Relaxed crystal structures

KInBi (P4/nmm), relaxed in r2SCAN+rVV10:
{"group": "P4/nmm", "origin": 2, "cell": {"a": 5.376, "c": 7.755}, "sites": [["In", "2a", 0.75, 0.25, 0], ["Bi", "2c", 0.25, 0.25, 0.201], ["K", "2c", 0.25, 0.25, 0.674]]}

NaInBi (P4/nmm), relaxed in r2SCAN+rVV10:
{"group": "P4/nmm", "origin": 2, "cell": {"a": 5.283, "c": 6.994}, "sites": [["In", "2a", 0.75, 0.25, 0], ["Bi", "2c", 0.25, 0.25, 0.2281], ["Na", "2c", 0.25, 0.25, 0.6856]]}

K2In2BiAs (P4mm), relaxed in r2SCAN+rVV10:
{"group": "P4mm", "cell": {"a": 5.184, "c": 7.597}, "sites": [["In", "2c", 0.5, 0, 0], ["Bi", "1a", 0, 0, 0.2206], ["As", "1b", 0.5, 0.5, 0.8351], ["K", "1a", 0, 0, 0.6847], ["K", "1b", 0.5, 0.5, 0.3626]]}

NaInBi (P4/nmm), relaxed in r2SCAN+rVV10:
{"group": "P4/nmm", "origin": 2, "cell": {"a": 5.409, "c": 6.839}, "sites": [["In", "2a", 0.75, 0.25, 0], ["Bi", "2c", 0.25, 0.25, 0.2213], ["Na", "2b", 0.75, 0.25, 0.5]]}

K2In2BiAs (P4/nmm), relaxed in r2SCAN+rVV10:
{"group": "P4/nmm", "origin": 2, "cell": {"a": 5.189, "c": 15.17}, "sites": [["In", "2a", 0.75, 0.25, 0], ["In", "2b", 0.75, 0.25, 0.5], ["Bi", "2c", 0.25, 0.25, 0.1083], ["As", "2c", 0.25, 0.25, 0.5852], ["K", "2c", 0.25, 0.25, 0.3438], ["K", "2c", 0.25, 0.25, 0.8151]]}

K2In2BiSb (P4/nmm), relaxed in r2SCAN+rVV10:
{"group": "P4/nmm", "origin": 2, "cell": {"a": 5.34, "c": 15.328}, "sites": [["In", "2a", 0.75, 0.25, 0], ["In", "2b", 0.75, 0.25, 0.5], ["Bi", "2c", 0.25, 0.25, 0.1023], ["Sb", "2c", 0.25, 0.25, 0.5946], ["K", "2c", 0.25, 0.25, 0.339], ["K", "2c", 0.25, 0.25, 0.8314]]}

K2In2BiSb (P4/nmm), relaxed in PBEsol:
{"group": "P4/nmm", "origin": 2, "cell": {"a": 5.32, "c": 15.387}, "sites": [["In", "2a", 0.75, 0.25, 0], ["In", "2b", 0.75, 0.25, 0.5], ["Bi", "2c", 0.25, 0.25, 0.1017], ["Sb", "2c", 0.25, 0.25, 0.5937], ["K", "2c", 0.25, 0.25, 0.3389], ["K", "2c", 0.25, 0.25, 0.8306]]}

Li2In2BiSb (P4/nmm), relaxed in r2SCAN+rVV10:
{"group": "P4/nmm", "origin": 2, "cell": {"a": 5.236, "c": 12.133}, "sites": [["In", "2a", 0.75, 0.25, 0], ["In", "2b", 0.75, 0.25, 0.5], ["Bi", "2c", 0.25, 0.25, 0.1333], ["Sb", "2c", 0.25, 0.25, 0.625], ["Li", "4f", 0.75, 0.25, 0.2538]]}

Rb3In3BiSb2 (P4/nmm), relaxed in r2SCAN+rVV10:
{"group": "P4/nmm", "origin": 2, "cell": {"a": 5.364, "c": 23.836}, "sites": [["In", "2a", 0.75, 0.25, 0], ["In", "4f", 0.75, 0.25, 0.3353], ["Bi", "2c", 0.25, 0.25, 0.0654], ["Sb", "2c", 0.25, 0.25, 0.3955], ["Sb", "2c", 0.25, 0.25, 0.7252], ["Rb", "2c", 0.25, 0.25, 0.2259], ["Rb", "2c", 0.25, 0.25, 0.5543], ["Rb", "2c", 0.25, 0.25, 0.886]]}

K2In2BiSb (Cm), relaxed in r2SCAN+rVV10:
{"group": "Cm", "cell": {"a": 12.033, "b": 4.606, "c": 8.52, "beta": 121.74}, "sites": [["K", "2a", 0.0561, 0, 0.3335], ["K", "2a", 0.9412, 0, 0.655], ["In", "2a", 0.3567, 0, 0.9376], ["In", "2a", 0.6336, 0, 0.0342], ["Bi", "2a", 0.3023, 0, 0.2478], ["Sb", "2a", 0.6934, 0, 0.7369]]}

K2In2BiSb (C2/m), relaxed in r2SCAN+rVV10:
{"group": "C2/m", "cell": {"a": 12.041, "b": 4.611, "c": 17.026, "beta": 121.8}, "sites": [["K", "4i", 0.0598, 0, 0.1721], ["K", "4i", 0.0543, 0, 0.6667], ["In", "4i", 0.3624, 0, 0.9758], ["In", "4i", 0.3604, 0, 0.4758], ["Bi", "4i", 0.3074, 0, 0.1308], ["Sb", "4i", 0.3014, 0, 0.6249]]}
